Relaxed surfaces of NaHf4B6Sn2 (P-3m1)

Miller indices refer to the conventional cell with roughly a = 3.2 Å, c = 20.5 Å. A slab's termination, or an adsorbate's site, needn't be the most stable one. Unless it was free, the lattice is the bulk crystal's, which may come from another functional.

A (0001) slab (12 B, 8 Hf, 2 Na and 4 Sn atoms), relaxed in r2SCAN:
26
Lattice="3.1884 0 0 0 5.5224 0 0 0 35.4708" pbc="T T F"
Na 0 0.036 7.619
Sn 1.594 0.945 10.115
Sn 0 3.649 10.067
Hf 1.594 2.766 12.616
Hf 0 5.516 12.607
B 1.594 0.919 14.282
B 0 1.84 14.264
B 0 3.681 14.282
B 1.594 4.602 14.267
Hf 0 0 15.997
Hf 1.594 2.76 15.998
B 1.594 0.92 17.738
B 0 1.841 17.733
B 0 3.682 17.738
B 1.594 4.602 17.733
Hf 0 0.001 19.473
Hf 1.594 2.761 19.473
B 1.594 0.921 21.207
B 0 1.842 21.189
B 0 3.681 21.204
B 1.594 4.602 21.188
Hf 1.594 2.767 22.864
Hf 0 5.517 22.855
Sn 0 1.816 25.355
Sn 1.594 4.635 25.404
Na 1.594 2.725 27.851

A (11-20) slab (42 B, 28 Hf, 7 Na and 14 Sn atoms), relaxed in r2SCAN:
91
Lattice="5.5224 0 0 0 20.4708 0 0 0 24.5651" pbc="T T F"
Na 2.761 10.235 6.644
Sn 4.538 7.452 7.273
Sn 0.985 13.019 7.273
Hf 2.798 4.814 7.407
Hf 2.724 15.656 7.407
Hf 2.767 1.663 7.534
Hf 2.755 18.808 7.534
B 0.872 0.006 7.644
B 0.899 3.397 7.579
B 4.626 3.368 7.599
B 0.896 17.102 7.599
B 4.623 17.073 7.579
B 4.65 20.465 7.644
Na 0 10.235 8.556
Sn 1.849 7.459 8.69
Sn 3.673 13.012 8.69
Hf 5.514 5.073 9.023
Hf 0.008 15.397 9.023
B 1.849 0.002 9.146
B 3.674 -0.002 9.146
Hf 5.521 1.719 9.125
B 1.844 3.411 9.118
B 3.673 3.423 9.13
B 1.849 17.048 9.13
B 3.678 17.06 9.118
Hf 0.001 18.752 9.125
Na 2.761 10.235 10.403
Sn 4.608 7.655 10.483
Sn 0.914 12.816 10.483
B 0.926 0.003 10.723
Hf 2.758 1.739 10.73
B 0.918 3.494 10.699
B 4.592 3.477 10.704
Hf 2.754 5.132 10.68
Hf 2.768 15.339 10.68
B 0.931 16.994 10.704
B 4.605 16.977 10.699
Hf 2.764 18.731 10.73
B 4.596 20.468 10.723
B 3.69 0.002 12.283
Hf 5.519 1.759 12.283
B 1.83 3.485 12.283
B 3.679 3.499 12.283
Hf 5.504 5.183 12.283
Sn 1.899 7.676 12.283
Na 0 10.235 12.283
Sn 3.624 12.795 12.283
Hf 0.019 15.288 12.283
B 1.843 16.972 12.283
B 3.692 16.986 12.283
Hf 0.003 18.712 12.283
B 1.832 20.469 12.283
B 0.926 0.003 13.842
Hf 2.758 1.739 13.835
Hf 2.764 18.731 13.835
B 4.596 20.468 13.842
B 0.918 3.494 13.866
B 4.592 3.477 13.861
Hf 2.754 5.132 13.885
Hf 2.768 15.339 13.885
B 0.931 16.994 13.861
B 4.605 16.977 13.866
Sn 4.608 7.655 14.082
Sn 0.914 12.816 14.082
Na 2.761 10.235 14.163
B 1.849 0.002 15.419
B 3.674 -0.002 15.419
Hf 5.521 1.719 15.44
B 1.844 3.411 15.447
B 3.673 3.423 15.435
B 1.849 17.048 15.435
B 3.678 17.06 15.447
Hf 0.001 18.752 15.44
Hf 5.514 5.073 15.542
Hf 0.008 15.397 15.542
Sn 1.849 7.459 15.875
Sn 3.673 13.012 15.875
Na 0 10.235 16.009
B 0.872 0.006 16.921
B 4.65 20.465 16.921
Hf 2.767 1.663 17.031
B 0.899 3.397 16.986
B 4.626 3.368 16.966
B 0.896 17.102 16.966
B 4.623 17.073 16.986
Hf 2.755 18.808 17.031
Hf 2.798 4.814 17.158
Hf 2.724 15.656 17.158
Sn 4.538 7.452 17.292
Sn 0.985 13.019 17.292
Na 2.761 10.235 17.921

A (10-13) slab (30 B, 20 Hf, 5 Na and 10 Sn atoms), relaxed in r2SCAN:
65
Lattice="3.1884 0 0 1.5942 22.0833 0 0 0 29.0749" pbc="T T F"
Hf 3.188 4.433 7.506
B 1.594 2.891 8.072
Na 3.188 9.743 8.564
Sn 1.594 6.714 8.678
B 3.188 2.533 8.832
Hf 1.594 0.612 9.037
Sn 1.594 12.532 9.196
B 1.594 20.918 9.277
B 3.188 20.475 9.948
Hf 1.594 18.55 10.132
Hf 1.594 3.805 10.26
B 3.188 16.768 10.328
B 3.188 1.897 10.513
B 1.594 16.286 10.98
Hf 3.188 14.415 11.067
B 1.594 1.56 11.353
Na 1.594 8.527 11.56
Hf 1.594 21.71 11.585
Sn 3.188 11.34 11.676
B 3.188 19.752 11.65
Sn 3.188 5.772 11.902
B 1.594 19.372 12.471
Hf 3.188 17.43 12.632
B 1.594 15.47 12.656
Hf 3.188 2.737 12.868
B 1.594 0.865 13.071
B 3.188 15.088 13.472
Hf 1.594 13.186 13.644
B 3.188 0.511 13.917
Hf 3.188 20.624 14.031
B 1.594 18.648 14.13
Na 3.188 7.417 14.537
Sn 1.594 10.136 14.466
Sn 1.594 4.697 14.609
B 3.188 18.268 14.944
Hf 1.594 16.292 15.044
B 3.188 14.322 15.158
Hf 1.594 1.647 15.431
B 1.594 21.828 15.603
B 1.594 13.968 16.004
Hf 3.188 12.096 16.207
Hf 1.594 19.486 16.443
B 3.188 21.446 16.419
B 3.188 17.544 16.604
Sn 3.188 9.061 17.173
Sn 3.188 3.493 17.399
B 1.594 17.164 17.425
Na 1.594 6.306 17.515
Hf 3.188 15.206 17.49
B 1.594 13.273 17.722
Hf 3.188 0.418 18.008
B 3.188 20.63 18.095
B 3.188 12.936 18.562
B 1.594 20.148 18.747
Hf 1.594 11.028 18.815
Hf 3.188 18.366 18.943
B 1.594 16.441 19.127
B 3.188 15.998 19.798
Sn 1.594 2.301 19.879
Hf 1.594 14.221 20.038
B 3.188 12.3 20.243
Sn 1.594 8.119 20.397
Na 3.188 5.09 20.511
B 1.594 11.942 21.003
Hf 3.188 10.4 21.569

A (10-13) slab (42 B, 28 Hf, 7 Na and 14 Sn atoms), relaxed in r2SCAN:
91
Lattice="3.1884 0 0 1.5942 22.0833 0 0 0 34.1941" pbc="T T F"
Hf 3.188 4.402 7.432
B 1.594 2.847 7.98
Na 3.188 9.806 8.516
Sn 1.594 6.709 8.601
B 3.188 2.476 8.733
Hf 1.594 0.563 8.988
Sn 1.594 12.59 9.269
B 1.594 20.874 9.274
B 3.188 20.444 9.958
Hf 1.594 3.776 10.165
Hf 1.594 18.533 10.191
B 3.188 1.863 10.43
B 3.188 16.771 10.412
B 1.594 16.299 11.073
Hf 3.188 14.436 11.177
B 1.594 1.537 11.279
Na 1.594 8.598 11.452
Hf 1.594 21.701 11.559
Sn 3.188 5.836 11.668
Sn 3.188 11.38 11.743
B 3.188 19.754 11.685
B 1.594 19.392 12.523
Hf 3.188 17.465 12.714
Hf 3.188 2.75 12.756
B 1.594 15.512 12.757
B 1.594 0.874 13.008
B 3.188 15.139 13.579
Hf 1.594 13.247 13.728
B 3.188 0.537 13.863
Hf 3.188 20.658 14.056
B 1.594 18.696 14.211
Na 3.188 7.509 14.324
Sn 1.594 4.748 14.403
Sn 1.594 10.231 14.438
B 3.188 18.332 15.038
Hf 1.594 16.345 15.153
Hf 1.594 1.717 15.326
B 3.188 14.376 15.261
B 1.594 21.905 15.56
B 1.594 14.025 16.105
Hf 3.188 12.142 16.282
B 3.188 21.556 16.403
Hf 1.594 19.592 16.559
B 3.188 17.604 16.686
Sn 3.188 3.627 17.13
Na 1.594 6.381 17.097
Sn 3.188 9.135 17.064
B 1.594 17.241 17.508
Hf 3.188 15.253 17.635
B 1.594 13.289 17.791
Hf 3.188 0.619 17.913
B 3.188 20.82 18.089
B 3.188 12.94 18.634
Hf 1.594 11.045 18.868
B 1.594 20.468 18.933
Hf 3.188 18.5 19.041
B 1.594 16.513 19.157
Sn 1.594 2.53 19.756
Sn 1.594 8.014 19.792
Na 3.188 5.253 19.87
B 3.188 16.149 19.983
Hf 1.594 14.187 20.138
B 3.188 12.224 20.331
Hf 3.188 21.598 20.466
B 1.594 19.706 20.615
B 1.594 11.888 21.186
Hf 3.188 10.012 21.438
B 3.188 19.333 21.438
Hf 1.594 17.38 21.48
B 3.188 15.453 21.672
Sn 3.188 1.381 22.452
Sn 3.188 6.925 22.526
B 1.594 15.091 22.509
Hf 3.188 13.144 22.635
Na 1.594 4.163 22.742
B 1.594 11.224 22.915
Hf 1.594 20.409 23.017
B 3.188 18.546 23.121
B 3.188 10.898 23.764
B 1.594 18.073 23.783
Hf 1.594 8.986 24.029
Hf 3.188 16.312 24.003
B 1.594 14.401 24.236
Sn 1.594 0.171 24.925
B 3.188 13.971 24.92
Hf 1.594 12.199 25.206
B 3.188 10.285 25.462
Sn 1.594 6.053 25.593
Na 3.188 2.955 25.679
B 1.594 9.915 26.214
Hf 3.188 8.36 26.763

A (0001) slab (6 B, 4 Hf, 1 Na and 2 Sn atoms), relaxed in r2SCAN with the first 7 atoms held:
13
Lattice="3.1884 0 0 -1.5942 2.7612 0 0 0 32.8425" pbc="T T F"
Hf 0 0 13.368
B 1.594 0.92 15.109
B 0 1.841 15.105
Hf 0 0 16.846
B 1.594 0.92 18.575
B 0 1.841 18.561
Hf 0 0 20.229
Sn 1.594 0.92 7.38
Hf 0 0 9.986
B 0 1.841 11.639
B 1.594 0.92 11.651
Sn 0 1.841 22.715
Na 0 0 25.379

A (01-13) slab (30 B, 20 Hf, 5 Na and 10 Sn atoms), relaxed in r2SCAN with the first 27 atoms held:
65
Lattice="3.1884 0 0 -1.5942 22.0833 0 0 0 29.0749" pbc="T T F"
Na 1.594 10.524 11.978
B 0 21.74 12.404
Hf 0 1.612 12.605
Hf 0 16.3 12.619
Sn 1.594 13.651 12.698
B 1.594 3.547 12.815
B 1.594 18.178 12.852
B 0 3.906 13.663
B 0 18.537 13.7
Sn 0 8.433 13.817
Hf 1.594 5.783 13.896
Hf 1.594 20.471 13.91
B 1.594 0.343 14.112
Na 0 11.56 14.537
B 0 0.693 14.963
Hf 1.594 2.648 15.165
Hf 1.594 17.336 15.179
Sn 0 14.686 15.258
B 0 4.582 15.375
B 0 19.213 15.412
B 1.594 4.941 16.223
B 1.594 19.572 16.26
Sn 1.594 9.468 16.377
Hf 0 6.819 16.456
Hf 0 21.507 16.469
B 0 1.379 16.671
Na 1.594 12.595 17.097
Sn 1.594 11.88 7.102
Hf 0 14.531 7.365
B 1.594 16.13 7.882
B 0 16.568 8.593
Na 0 9.456 8.774
Hf 1.594 18.498 8.842
B 0 20.288 9.134
Sn 0 12.597 9.828
B 1.594 20.733 9.81
Hf 1.594 0.588 10.094
Hf 1.594 15.284 10.076
B 0 17.179 10.299
B 0 2.406 10.355
Sn 1.594 7.254 10.88
B 1.594 2.861 11.026
B 1.594 17.528 11.137
Hf 0 4.688 11.349
Hf 0 19.454 11.412
B 1.594 21.408 11.556
B 1.594 1.711 17.519
Hf 0 3.665 17.663
Hf 0 18.431 17.726
B 1.594 5.591 17.938
B 1.594 20.258 18.049
Sn 1.594 15.865 18.195
B 0 20.713 18.72
B 0 5.94 18.776
Hf 0 0.448 18.981
Hf 1.594 7.836 18.999
Sn 0 10.522 19.247
B 1.594 2.386 19.265
B 0 2.831 19.941
Hf 1.594 4.621 20.233
Na 0 13.663 20.301
B 0 6.551 20.481
B 1.594 6.99 21.193
Hf 0 8.588 21.709
Sn 1.594 11.239 21.973

A (11-24) slab (42 B, 28 Hf, 7 Na and 14 Sn atoms), relaxed in r2SCAN with the first 37 atoms held:
91
Lattice="5.5224 0 0 0 21.441 0 0 0 27.1786" pbc="T T F"
B 0.92 0.941 11.577
B 4.602 0.927 11.572
Hf 0 16.936 11.55
Hf 2.761 2.519 12.068
Na 0 7.876 12.067
Hf 2.761 13.232 12.066
B 1.841 18.594 12.067
B 3.682 18.598 12.068
B 0.92 14.825 12.562
B 4.602 14.811 12.558
Hf 0 20.256 12.584
Sn 4.602 4.892 12.808
Sn 3.682 10.385 12.849
B 1.841 0.453 13.094
B 3.682 0.467 13.099
Hf 2.761 16.462 13.072
Hf 0 2.045 13.59
Na 2.761 7.402 13.589
Hf 0 12.758 13.588
B 0.92 18.124 13.59
B 4.602 18.12 13.589
B 1.841 14.337 14.08
B 3.682 14.351 14.084
Hf 2.761 19.782 14.106
Sn 1.841 4.418 14.33
Sn 0.92 9.911 14.371
Hf 0 15.988 14.594
B 0.92 21.434 14.621
B 4.602 21.419 14.616
Hf 2.761 1.571 15.112
Na 0 6.928 15.111
Hf 2.761 12.284 15.11
B 1.841 17.646 15.111
B 3.682 17.65 15.112
B 0.92 13.877 15.606
B 4.602 13.862 15.602
Hf 0 19.308 15.628
Hf 0.016 14.992 7.52
Sn 0.851 12.122 7.986
B 1.858 16.266 8.069
B 3.647 16.256 8.074
Na 5.51 9.061 8.307
Hf 5.517 17.981 8.55
Hf 2.754 14.255 9.045
B 1.887 19.528 9.131
B 3.636 19.529 9.137
Sn 3.625 11.402 9.411
B 4.601 15.83 9.548
Hf 0.004 21.198 9.543
B 0.914 15.841 9.553
Sn 5.021 5.837 9.663
Hf 2.762 17.439 10.028
B 1.863 1.366 10.123
B 3.658 1.38 10.122
Na 2.813 8.354 10.187
Hf 5.506 2.858 10.384
Hf 5.503 13.747 10.528
B 0.913 19.087 10.569
B 4.61 19.087 10.569
Sn 2.209 5.113 10.722
B 1.835 15.297 11.046
Sn 0.906 10.891 11.077
B 3.682 15.311 11.052
Hf 2.759 20.739 11.058
Sn 4.617 3.912 16.102
Hf 2.763 15.505 16.12
B 1.84 20.933 16.127
B 3.687 20.947 16.132
Sn 3.313 9.69 16.456
B 0.912 17.157 16.61
B 4.609 17.158 16.61
Hf 0.019 1.056 16.651
Hf 0.016 11.945 16.795
Na 2.709 6.449 16.992
B 1.865 13.423 17.056
B 3.659 13.438 17.056
Hf 2.76 18.805 17.15
Sn 0.502 8.967 17.516
Hf 5.518 15.046 17.636
B 0.922 20.414 17.631
B 4.608 20.404 17.626
Sn 1.898 3.401 17.768
B 1.886 16.715 18.042
B 3.635 16.716 18.048
Hf 2.769 0.548 18.134
Hf 0.006 18.263 18.629
Na 0.013 5.742 18.872
B 1.875 19.988 19.105
B 3.664 19.978 19.109
Sn 4.672 2.681 19.193
Hf 5.507 21.252 19.659

A (11-26) slab (48 B, 32 Hf, 8 Na and 16 Sn atoms), relaxed in r2SCAN with the first 32 atoms held:
104
Lattice="5.5224 0 0 0 22.5952 0 0 0 26.5576" pbc="T T F"
Sn 4.602 6.217 11.444
Hf 0 3.29 11.836
Hf 2.761 14.581 11.833
Hf 0 18.321 11.821
Hf 2.761 22.146 11.848
Sn 3.682 11.654 12.225
B 0.92 16.092 12.539
B 4.602 16.079 12.533
B 0.92 1.118 12.581
B 4.602 1.104 12.574
Na 2.761 8.598 12.557
B 1.841 19.894 12.556
B 3.682 19.898 12.558
Sn 1.841 5.542 12.888
Hf 2.761 2.615 13.28
Hf 0 13.906 13.277
Hf 2.761 17.646 13.265
Hf 0 21.471 13.293
Sn 0.92 10.979 13.669
B 1.841 0.429 14.019
B 3.682 0.443 14.025
Na 0 7.923 14.001
B 1.841 15.404 13.977
B 3.682 15.417 13.983
B 0.92 19.223 14.002
B 4.602 19.219 14
Sn 4.602 4.867 14.333
Hf 0 1.94 14.725
Hf 2.761 13.231 14.721
Hf 0 16.971 14.709
Hf 2.761 20.796 14.737
Sn 3.682 10.305 15.114
Na 0.014 10.994 7.45
Sn 0.853 14.07 7.574
Hf 0.015 16.928 7.558
Hf 5.522 1.502 7.663
B 1.844 2.967 8.296
B 3.664 2.987 8.297
Sn 5.062 7.54 8.284
B 1.856 18.117 8.29
B 3.643 18.112 8.29
B 0.843 21.996 8.406
B 4.671 21.998 8.405
Hf 5.504 4.489 8.753
Sn 3.645 13.138 8.93
Hf 5.514 19.73 8.933
Hf 2.754 0.827 8.977
Hf 2.747 15.998 8.967
Na 2.828 9.984 9.221
Sn 2.226 6.699 9.338
B 0.904 2.424 9.721
B 4.604 2.403 9.717
B 0.917 17.479 9.696
B 4.594 17.464 9.687
B 1.827 21.238 9.656
B 3.687 21.24 9.655
Hf 2.751 3.936 10.312
Hf 5.508 15.282 10.377
Hf 2.761 19.018 10.369
Hf 5.521 0.217 10.519
Sn 0.92 12.37 10.582
Na 0.044 9.335 10.896
B 1.844 1.767 11.142
B 3.674 1.782 11.147
B 1.835 16.756 11.098
B 3.682 16.773 11.104
B 0.919 20.571 11.123
B 4.601 20.567 11.124
B 4.609 14.739 15.41
B 0.917 14.754 15.416
B 1.842 18.546 15.434
B 3.683 18.55 15.434
B 4.602 22.344 15.453
B 0.926 22.361 15.46
Na 2.718 7.187 15.662
Sn 1.841 4.152 15.975
Hf 2.763 16.305 16.039
Hf 2.775 1.239 16.181
Hf 0.01 12.586 16.246
Hf 0 20.099 16.189
B 1.857 14.098 16.837
B 3.68 14.119 16.841
B 0.935 17.879 16.901
B 4.597 17.877 16.903
B 1.844 21.638 16.861
B 3.69 21.653 16.871
Sn 0.535 9.823 17.22
Na 5.456 6.537 17.336
Hf 0.014 0.523 17.59
Sn 4.639 3.384 17.628
Hf 0.007 15.695 17.58
Hf 2.769 19.387 17.625
Hf 2.779 12.032 17.804
B 1.918 17.121 18.152
B 3.613 17.119 18.152
Sn 3.222 8.982 18.274
B 4.62 13.535 18.26
B 0.917 13.554 18.262
B 0.905 21 18.268
B 4.64 21.005 18.268
Hf 2.762 15.019 18.894
Sn 1.909 2.451 18.983
Hf 2.746 22.189 18.999
Na 2.747 5.527 19.107

A (11-22) slab (42 B, 28 Hf, 7 Na and 14 Sn atoms), relaxed in r2SCAN with the first 37 atoms held:
91
Lattice="5.5224 0 0 0 20.7176 0 0 0 26.7926" pbc="T T F"
B 0.92 16.079 11.29
B 4.602 16.064 11.287
Sn 1.841 6.535 11.417
Hf 2.761 17.773 11.554
Na 0 9.132 11.821
B 0.92 19.493 11.821
B 4.602 19.489 11.821
Hf 2.761 0.491 12.089
Sn 3.682 11.729 12.226
B 0.92 2.2 12.355
B 4.602 2.186 12.353
Hf 2.761 3.834 12.609
Hf 0 14.185 12.608
B 1.841 15.819 12.863
B 3.682 15.833 12.865
Sn 4.602 6.29 12.992
Hf 0 17.528 13.129
Na 2.761 8.887 13.396
B 1.841 19.243 13.396
B 3.682 19.248 13.397
Hf 0 0.246 13.664
Sn 0.92 11.484 13.801
B 1.841 1.94 13.928
B 3.682 1.955 13.93
Hf 0 3.588 14.184
Hf 2.761 13.94 14.183
B 0.92 15.588 14.44
B 4.602 15.573 14.438
Sn 1.841 6.044 14.567
Hf 2.761 17.282 14.704
Na 0 8.641 14.971
B 0.92 19.002 14.972
B 4.602 18.998 14.971
Hf 2.761 0.001 15.239
Sn 3.682 11.238 15.376
B 0.92 1.71 15.505
B 4.602 1.695 15.503
Sn 0.974 12.652 7.27
Hf 2.714 15.252 7.817
Na 5.368 9.781 7.891
B 0.888 16.644 8.23
B 4.617 16.62 8.208
Hf 2.75 18.349 8.422
Sn 3.649 12.488 8.686
B 0.872 19.984 8.786
B 4.651 19.973 8.785
Hf 2.77 0.95 8.945
B 4.623 2.63 9.284
B 0.903 2.664 9.273
Hf 2.799 4.11 9.388
Hf 0.001 14.75 9.398
B 1.842 16.367 9.736
B 3.672 16.38 9.727
Sn 4.529 6.699 9.767
Na 2.767 9.451 9.954
Hf 5.519 18.05 9.984
B 1.848 19.747 10.266
B 3.673 19.744 10.265
Sn 0.911 11.974 10.405
Hf 0.001 0.737 10.506
B 1.847 2.401 10.79
B 3.679 2.41 10.802
Hf 0.004 4.064 10.987
Hf 2.757 14.449 11.025
Hf 2.765 3.325 15.768
Hf 5.519 13.709 15.805
B 1.843 15.363 15.991
B 3.676 15.373 16.003
Hf 5.521 17.037 16.287
Sn 4.611 5.799 16.388
B 1.85 18.747 16.528
B 3.674 18.744 16.526
Na 2.755 8.323 16.838
Hf 0.003 20.441 16.808
Sn 0.993 11.074 17.026
B 1.851 1.394 17.066
B 3.681 1.406 17.056
Hf 5.521 3.023 17.395
Hf 2.723 13.663 17.405
B 0.899 15.143 17.509
B 4.619 15.109 17.52
Hf 2.752 16.823 17.847
B 0.871 18.518 18.008
B 4.65 18.507 18.007
Sn 1.873 5.286 18.107
Hf 2.772 20.142 18.371
B 4.635 1.13 18.562
B 0.906 1.154 18.585
Na 0.154 7.992 18.902
Hf 2.808 2.521 18.975
Sn 4.549 5.121 19.523

A (11-23) slab (42 B, 28 Hf, 7 Na and 14 Sn atoms), relaxed in r2SCAN with the first 39 atoms held:
91
Lattice="5.5224 0 0 2.7612 21.0221 0 0 0 27.2101" pbc="T T F"
B 4.602 15.469 11.546
B 6.443 15.483 11.55
B 4.602 1.55 11.569
B 0.92 1.564 11.572
Na 5.522 8.516 11.559
Hf 2.761 3.174 11.948
Hf 2.761 17.153 11.94
Sn 3.682 11.076 12.157
B 4.602 18.844 12.335
B 6.443 18.848 12.336
Sn 4.602 5.594 12.514
Hf 5.522 13.496 12.723
Hf 2.761 20.539 12.731
B 1.841 1.187 13.121
B 3.682 1.201 13.124
Na 2.761 8.154 13.112
B 3.682 15.12 13.102
B 7.363 15.106 13.099
Hf 5.522 2.811 13.501
Hf 5.522 16.79 13.492
Sn 6.443 10.713 13.71
B 3.682 18.485 13.888
B 7.363 18.481 13.887
Sn 1.841 5.232 14.066
Hf 2.761 13.133 14.275
Hf 5.522 20.176 14.283
B 0.92 0.839 14.677
B 4.602 0.824 14.673
Na 5.522 7.791 14.664
B 4.602 14.743 14.651
B 6.443 14.758 14.654
Hf 2.761 16.427 15.045
Hf 2.761 2.448 15.053
Sn 3.682 10.35 15.262
B 4.602 18.119 15.44
B 6.443 18.123 15.441
Sn 4.602 4.869 15.618
Hf 5.522 12.771 15.827
Hf 2.761 19.814 15.836
Sn 6.51 12.378 7.285
Na 5.444 9.45 7.605
Hf 2.716 14.92 8.025
B 4.617 16.255 8.517
B 6.413 16.277 8.541
Sn 3.668 12.089 8.674
Hf 2.749 17.969 8.862
Sn 5.051 6.321 9.247
B 4.65 19.568 9.344
B 6.395 19.571 9.349
Hf 5.527 0.235 9.626
Na 2.789 8.923 9.618
Hf 5.525 14.304 9.564
B 3.672 15.904 10.014
B 7.365 15.893 10.022
B 1.863 1.883 10.092
B 3.658 1.899 10.091
Hf 5.51 3.397 10.242
Sn 2.249 5.661 10.372
Sn 6.446 11.451 10.356
Hf 5.519 17.551 10.394
B 3.672 19.225 10.802
B 7.371 19.227 10.803
Hf 2.758 13.876 11.162
Hf 5.521 20.913 11.177
B 1.838 0.452 16.215
B 3.685 0.467 16.22
B 3.677 14.422 16.193
B 7.364 14.415 16.18
Na 2.744 7.397 16.467
Hf 5.537 2.056 16.621
Hf 5.522 16.063 16.607
Sn 6.485 10.068 16.883
B 3.672 17.746 16.97
B 7.369 17.748 16.97
Hf 2.723 12.605 17.45
Hf 5.52 19.426 17.389
Sn 1.94 4.459 17.523
B 4.607 0.036 17.746
B 4.623 14.031 17.674
B 6.417 14.069 17.666
B 0.919 0.048 17.75
Hf 2.768 1.651 18.142
Hf 2.751 15.723 18.137
Na 5.591 6.859 18.384
B 4.646 17.403 18.432
B 6.396 17.41 18.436
Hf 2.763 18.996 18.903
Sn 4.697 3.848 19.017
B 4.636 20.748 19.252
B 6.425 20.736 19.256
Hf 5.507 1.028 19.715

A (11-21) slab (42 B, 28 Hf, 7 Na and 14 Sn atoms), relaxed in r2SCAN with the first 35 atoms held:
91
Lattice="5.5224 0 0 2.7612 20.5328 0 0 0 25.9216" pbc="T T F"
Hf 5.522 15.055 11.076
B 3.682 16.718 11.205
B 7.363 16.704 11.204
Hf 5.522 18.428 11.338
B 3.682 20.164 11.474
B 7.363 20.159 11.473
Hf 2.761 1.362 11.608
B 0.92 3.087 11.743
B 4.602 3.072 11.742
Hf 2.761 4.735 11.871
Sn 4.602 7.213 12.064
Na 2.761 9.833 12.268
Sn 6.443 12.454 12.472
Hf 2.761 14.932 12.665
B 4.602 16.58 12.794
B 6.443 16.595 12.795
Hf 2.761 18.304 12.928
B 4.602 20.036 13.063
B 6.443 20.04 13.063
Hf 5.522 1.238 13.198
B 1.841 2.948 13.331
B 3.682 2.963 13.332
Hf 5.522 4.611 13.46
Sn 1.841 7.089 13.653
Na 5.522 9.709 13.857
Sn 3.682 12.33 14.062
Hf 5.522 14.808 14.255
B 3.682 16.471 14.384
B 7.363 16.456 14.383
Hf 5.522 18.18 14.517
B 3.682 19.916 14.652
B 7.363 19.912 14.652
Hf 2.761 1.115 14.787
B 0.92 2.839 14.921
B 4.602 2.824 14.92
Na 5.404 10.513 6.833
Sn 3.656 13.049 7.468
Hf 5.479 15.612 7.82
B 3.65 17.042 8.114
B 7.374 17.014 8.093
Hf 5.514 18.745 8.174
Hf 2.772 1.549 8.436
B 3.633 20.411 8.409
B 7.412 20.402 8.408
B 0.909 3.285 8.628
B 4.635 3.252 8.643
Hf 2.809 4.714 8.587
Sn 4.615 7.346 8.658
Na 2.765 10.088 8.696
Sn 6.398 12.876 8.903
Hf 2.753 15.239 9.414
B 4.602 16.875 9.639
B 6.431 16.89 9.628
Hf 2.758 18.575 9.755
B 4.61 20.289 9.904
B 6.435 20.286 9.904
Hf 5.525 1.472 10.02
Sn 1.908 7.232 10.113
B 1.85 3.157 10.16
B 3.682 3.167 10.173
Hf 5.526 4.835 10.213
Na 5.545 9.969 10.44
Sn 3.681 12.558 10.645
Hf 2.764 4.467 15.06
Sn 4.61 6.982 15.457
Na 2.735 9.511 15.933
Hf 2.763 14.727 15.902
Sn 6.426 12.309 15.99
B 4.605 16.378 15.953
B 6.436 16.39 15.965
Hf 2.76 18.074 16.107
B 4.609 19.788 16.221
B 6.436 19.785 16.22
Hf 5.525 0.961 16.372
B 1.849 2.644 16.501
B 3.679 2.658 16.491
Hf 5.52 4.29 16.698
Sn 1.846 6.624 17.231
Sn 3.71 12.22 17.37
Hf 5.482 14.835 17.537
B 3.655 16.295 17.483
B 7.383 16.263 17.497
Hf 5.513 17.994 17.693
B 3.634 19.675 17.72
B 7.41 19.662 17.718
Hf 2.77 0.785 17.955
B 0.901 2.523 18.034
B 4.632 2.498 18.015
Na 5.462 9.557 18.132
Hf 2.805 3.92 18.312
Sn 4.549 6.552 18.619

A (11-23) slab (42 B, 28 Hf, 7 Na and 14 Sn atoms), relaxed in r2SCAN with the first 34 atoms held:
91
Lattice="5.5224 0 0 2.7612 21.0221 0 0 0 27.7756" pbc="T T F"
Hf 2.761 3.174 11.948
Hf 2.761 17.153 11.94
Sn 3.682 11.076 12.157
B 4.602 18.844 12.335
B 6.443 18.848 12.336
Sn 4.602 5.594 12.514
Hf 5.522 13.496 12.723
Hf 2.761 20.539 12.731
B 1.841 1.187 13.121
B 3.682 1.201 13.124
Na 2.761 8.154 13.112
B 3.682 15.12 13.102
B 7.363 15.106 13.099
Hf 5.522 2.811 13.501
Hf 5.522 16.79 13.492
Sn 6.443 10.713 13.71
B 3.682 18.485 13.888
B 7.363 18.481 13.887
Sn 1.841 5.232 14.066
Hf 2.761 13.133 14.275
Hf 5.522 20.176 14.283
B 0.92 0.839 14.677
B 4.602 0.824 14.673
Na 5.522 7.791 14.664
B 4.602 14.743 14.651
B 6.443 14.758 14.654
Hf 2.761 16.427 15.045
Hf 2.761 2.448 15.053
Sn 3.682 10.35 15.262
B 4.602 18.119 15.44
B 6.443 18.123 15.441
Sn 4.602 4.869 15.618
Hf 5.522 12.771 15.827
Hf 2.761 19.814 15.836
Na 3.721 11.618 5.75
Sn 6.424 12.588 7.17
Hf 2.722 14.963 8.016
B 4.618 16.287 8.516
B 6.415 16.311 8.544
Sn 3.576 12.124 8.724
Hf 2.753 17.983 8.863
B 4.65 19.568 9.346
B 6.397 19.58 9.347
Na 2.696 9.078 9.462
Hf 5.527 14.319 9.537
Hf 5.53 0.221 9.638
B 3.674 15.917 10.013
B 7.365 15.901 10.022
B 1.866 1.877 10.109
B 3.66 1.912 10.1
Hf 5.563 3.342 10.327
Sn 6.399 11.476 10.313
Hf 5.52 17.558 10.403
B 3.673 19.222 10.806
B 7.371 19.225 10.807
Sn 1.799 5.875 10.881
Hf 2.756 13.888 11.158
Hf 5.524 20.909 11.177
Na 5.534 8.537 11.323
B 4.597 15.475 11.541
B 0.919 1.532 11.596
B 4.607 1.525 11.583
B 6.445 15.49 11.551
B 1.836 0.453 16.219
B 3.685 0.47 16.232
B 3.678 14.42 16.193
B 7.365 14.411 16.178
Na 2.781 7.407 16.501
Hf 5.525 2.057 16.612
Hf 5.521 16.057 16.603
Sn 6.496 10.072 16.894
B 3.674 17.742 16.97
B 7.372 17.744 16.971
Sn 1.853 4.47 17.373
Hf 5.526 19.412 17.379
Hf 2.723 12.604 17.453
B 4.625 14.031 17.675
B 6.419 14.067 17.667
B 0.917 0.045 17.754
B 4.611 0.032 17.762
Hf 2.752 15.722 18.138
Hf 2.754 1.637 18.204
B 4.648 17.391 18.428
B 6.393 17.403 18.428
Na 5.711 6.795 18.615
Hf 2.771 18.992 18.912
Sn 4.643 3.784 19.119
B 4.636 20.684 19.237
B 6.426 20.704 19.258
Hf 5.568 0.993 19.761
Sn 1.805 3.65 20.455
